Relaxed surfaces of Na2MgSnSi4O12 (C2)

Miller indices refer to the conventional cell with roughly a = 9.8 Å, b = 8.9 Å, c = 5.3 Å, beta = 107.6°. A slab's termination, or an adsorbate's site, needn't be the most stable one. Unless it was free, the lattice is the bulk crystal's, which may come from another functional.

A (11-1) slab (3 Mg, 6 Na, 36 O, 12 Si and 3 Sn atoms), relaxed in r2SCAN with the first 20 atoms held:
60
Lattice="6.6085 0 0 -0.5981 7.484 0 0 0 27.7592" pbc="T T F"
O 5.513 0.664 11.878
Na 0.6 7.37 11.878
Si 3.824 7.005 12.277
O 1.085 4.989 12.441
O 1.39 1.987 12.973
O 4.411 5.689 12.995
O 3.276 0.208 13.219
Mg 6.055 2.141 13.253
O 3.958 2.784 13.423
Si 2.75 1.704 13.711
Si 0.848 4.946 14.058
O 6.254 3.893 14.373
Sn 4.251 4.438 14.589
O 0.366 6.43 14.582
O 5.804 0.935 14.79
O 2.244 4.67 14.811
O 2.547 1.628 15.352
Si 5.791 7.14 15.495
O 4.699 5.968 15.869
Na 2.388 6.782 15.881
Na 1.843 4.475 7.489
O -0.236 5.659 7.581
O 2.016 2.176 7.943
Mg 0.375 7.468 8.23
O 2.131 6.755 8.418
O 5.847 3.224 8.718
Si 5.664 4.83 8.717
O 5.297 0.127 8.921
O 4.053 5.085 8.908
Si 3.452 6.588 9.223
Si 2.109 2.213 9.511
O 0.922 1.152 10.008
Sn 5.524 1.756 10.046
O 1.695 3.687 10.231
O -0.295 5.412 10.201
O 3.529 1.972 10.289
O 3.141 6.514 10.878
Si 0.466 4.286 11.08
Na 3.717 4.13 11.249
O 5.954 3.202 11.514
Na -0.02 2.56 16.3
O 4.29 3.364 16.353
Si 3.162 2.275 16.708
O 0.427 0.045 16.983
O 1.965 2.911 17.633
O 2.668 5.526 17.628
O 3.866 1.141 17.678
O 0.076 4.614 17.668
Mg 4.766 4.753 17.781
Si 1.547 4.432 18.171
Si -0.52 7.417 18.579
O 4.84 6.409 18.948
O 6.16 1.439 19.025
Si 4.567 1.799 19.105
O 4.307 3.336 19.184
Sn 2.739 6.569 19.367
O 0.864 7.315 19.394
O 1.862 4.721 19.789
Na 1.76 2.198 20.1
O 3.82 0.838 20.228

A (20-1) slab (6 Mg, 12 Na, 72 O, 24 Si and 6 Sn atoms), relaxed in r2SCAN with the first 44 atoms held:
120
Lattice="8.9186 0 0 0 12.0802 0 0 0 27.1268" pbc="T T F"
Na 2.657 5.103 11.512
Sn 8.066 5.103 11.512
Sn 3.607 11.144 11.512
Na 7.116 11.144 11.512
O 4.556 3.508 11.769
O 0.096 9.548 11.769
Si 8.096 1.886 11.893
Si 3.637 7.927 11.893
O 6.655 1.308 12.145
O 2.196 7.348 12.145
O 3.723 0.999 12.16
O 8.182 7.039 12.16
O 6.698 4.58 12.921
O 0.687 4.841 12.898
O 2.239 10.62 12.921
O 5.146 10.881 12.898
Si 5.23 3.975 13.184
Si 0.77 10.016 13.184
O 8.822 2.348 13.307
O 4.363 8.388 13.307
Na 1.728 0.765 13.563
Mg 5.4 0.765 13.563
Mg 0.941 6.805 13.563
Na 6.187 6.805 13.563
O 4.363 5.221 13.82
O 8.822 11.262 13.82
Si 0.77 3.594 13.943
Si 5.23 9.634 13.943
O 5.146 2.729 14.229
O 2.239 2.989 14.206
O 0.687 8.769 14.229
O 6.698 9.03 14.206
O 6.655 0.221 14.981
O 3.723 0.53 14.967
O 2.196 6.261 14.981
O 8.182 6.57 14.967
Si 3.637 5.683 15.234
Si 8.096 11.723 15.234
O 0.096 4.061 15.357
O 4.556 10.101 15.357
Sn 3.607 2.466 15.615
Na 7.116 2.466 15.615
Na 2.657 8.506 15.615
Sn 8.066 8.506 15.615
Sn 5.171 8.492 6.773
Na 2.442 1.718 7.198
O 4.13 0.465 7.573
O 2.328 3.903 7.834
O 6.708 9.99 7.803
O 8.41 5.752 7.911
O 3.91 9.359 7.934
O 8.389 4.262 8.08
Si 2.903 5.221 8.353
O 2.044 6.576 8.423
Si 7.359 11.251 8.408
O 6.632 0.575 8.548
O 0.796 1.442 8.723
O 5.61 7.495 8.706
Si 4.934 0.513 8.886
O 4.324 5.258 9.033
Si 0.475 6.397 9.035
Na 2.012 9.46 9.013
Na 6.511 3.347 9.078
O 8.761 11.141 9.144
Mg 0.834 3.304 9.337
Mg 5.217 9.34 9.478
O 0.051 7.829 9.687
Si 0.834 0.3 9.81
O 4.678 1.87 9.788
Si 5.379 6.354 9.775
O 5.021 11.348 9.998
O 2.194 11.58 10.116
O 0.739 5.311 10.206
O 6.648 5.473 10.162
O 2.317 2.873 10.676
O 6.742 8.956 10.756
O 8.187 3.151 10.851
O 3.697 9.204 10.876
Si 3.73 2.276 11.074
Si 8.155 8.322 11.084
O 0.11 0.682 11.238
O 4.583 6.781 11.153
O 4.569 6.887 15.889
O 0.124 0.788 15.974
Si 3.696 11.327 16.042
Si 8.189 5.293 16.052
O 3.728 4.419 16.276
O 8.156 10.445 16.251
O 2.283 10.693 16.37
O 6.777 4.696 16.451
O 5.199 2.258 16.92
O 2.189 2.096 16.965
O 6.653 8.069 17.01
O 0.562 8.302 17.129
O 0.219 5.699 17.339
Si 5.294 7.269 17.317
Si 0.92 1.215 17.352
O 4.511 11.82 17.44
Mg 0.758 10.309 17.649
Mg 5.293 4.265 17.79
Na 2.052 4.222 18.049
O 4.302 8.508 17.983
Si 4.934 1.172 18.092
O 8.783 2.311 18.094
Na 6.471 10.189 18.114
Si 0.475 7.056 18.241
O 1.151 0.074 18.421
O 5.255 6.127 18.403
O 2.173 6.994 18.579
O 6.503 0.993 18.703
Si 2.9 8.399 18.718
Si 7.362 2.348 18.774
O 3.93 3.307 19.047
O 3.951 1.817 19.216
O 8.37 10.291 19.192
O 6.788 3.666 19.293
O 2.248 9.659 19.324
O 8.589 7.104 19.554
Na 6.901 5.851 19.929
Sn 0.712 11.157 20.354

A (110) slab (2 Mg, 4 Na, 24 O, 8 Si and 2 Sn atoms), relaxed in r2SCAN with the first 16 atoms held:
40
Lattice="5.3296 0 0 1.4737 6.442 0 0 0 27.2231" pbc="T T F"
O 4.516 4.151 11.302
O 1.844 4.025 11.448
Na 5.33 1.891 11.662
Si 3.231 3.95 12.31
O 5.873 6.175 12.356
O 3.414 2.477 12.932
Sn 2.665 0.59 13.018
O 3.24 5.182 13.377
O 0.93 1.287 13.846
O 6.059 3.967 14.301
Mg 1.474 5.791 14.312
O 3.563 0.309 14.881
Si 0.904 2.532 14.921
Na 4.138 4.603 15.55
O 2.287 2.425 15.825
O 4.959 2.284 15.957
O 4.566 0.915 7.396
O 4.69 3.684 7.808
Mg 5.196 5.634 7.979
Si 4.685 2.177 8.383
O 3.516 6.313 8.612
Na 2.646 4.295 9.057
O 0.7 2.063 9.356
O 3.36 2.082 9.432
Si 2.026 1.11 9.598
O 6.108 5.567 9.692
O 1.898 0.688 11.182
Si 5.901 5.038 11.151
Si 3.568 1.43 16.038
O 2.211 5.774 16.19
O 3.341 0.873 17.547
Si 2.086 5.32 17.689
Na 1.327 2.118 17.913
O 6.055 4.385 17.949
O 3.368 4.344 18.091
O 0.572 0.121 18.764
Si 4.75 4.257 18.962
Sn 4.143 0.818 19.384
O 4.853 2.749 19.592
O 4.869 5.476 20.032

A (100) slab (3 Mg, 6 Na, 36 O, 12 Si and 3 Sn atoms), relaxed in r2SCAN with the first 26 atoms held:
60
Lattice="5.3296 0 0 0 8.9186 0 0 0 28.552" pbc="T T F"
O 0.93 0.737 11.833
O 3.563 8.232 11.844
O 3.414 2.22 12.059
O 1.844 4.363 12.149
O 4.516 4.556 12.139
O 0.744 6.723 12.081
Si 3.231 3.689 12.692
Si 0.57 5.282 12.687
Si 0.904 0.823 13.476
Si 3.572 8.148 13.471
O 2.287 0.096 14.024
O 4.959 8.822 14.014
O 0.729 2.264 14.082
O 3.389 6.68 14.104
O 3.24 3.772 14.319
O 0.543 5.196 14.33
Na 4.138 1.803 15.406
Mg 1.474 3.519 15.406
Sn 4.138 5.312 15.406
Na 1.474 7.191 15.406
O 5.037 3.772 16.493
O 2.404 5.196 16.483
O 2.218 2.264 16.73
O 4.888 6.68 16.708
O 0.66 0.096 16.788
O 3.318 8.822 16.798
O 5.261 0.287 7.239
O 2.59 8.541 7.226
O 3.204 2.144 7.429
O 0.576 6.694 7.494
Si 3.759 0.638 7.779
Si 1.106 8.21 7.849
O 1.297 4.302 8.125
O 3.965 4.486 8.138
Si 2.697 3.436 8.331
Si 0.042 5.386 8.385
O 4.019 0.453 9.411
O 1.363 8.474 9.467
O 2.317 2.71 9.752
O 5.056 6.041 9.797
Sn 2.6 0.903 10.727
Na 0.155 2.925 10.74
Na 2.759 6.14 10.719
Mg 5.281 7.833 10.727
Si 2.031 0.829 17.331
Si 4.698 8.142 17.332
Si 5.111 3.662 18.127
Si 2.445 5.286 18.142
O 1.139 4.409 18.696
O 3.802 4.504 18.705
O 5.01 2.219 18.798
O 2.35 6.692 18.844
O 1.976 0.792 18.95
O 4.678 8.112 18.943
Na 2.988 2.595 19.909
Na 0.417 6.363 20.029
Mg 2.864 8.277 20.047
Sn 0.214 0.631 20.145
O 3.858 0.846 21.033
O 1.236 8.21 21.103
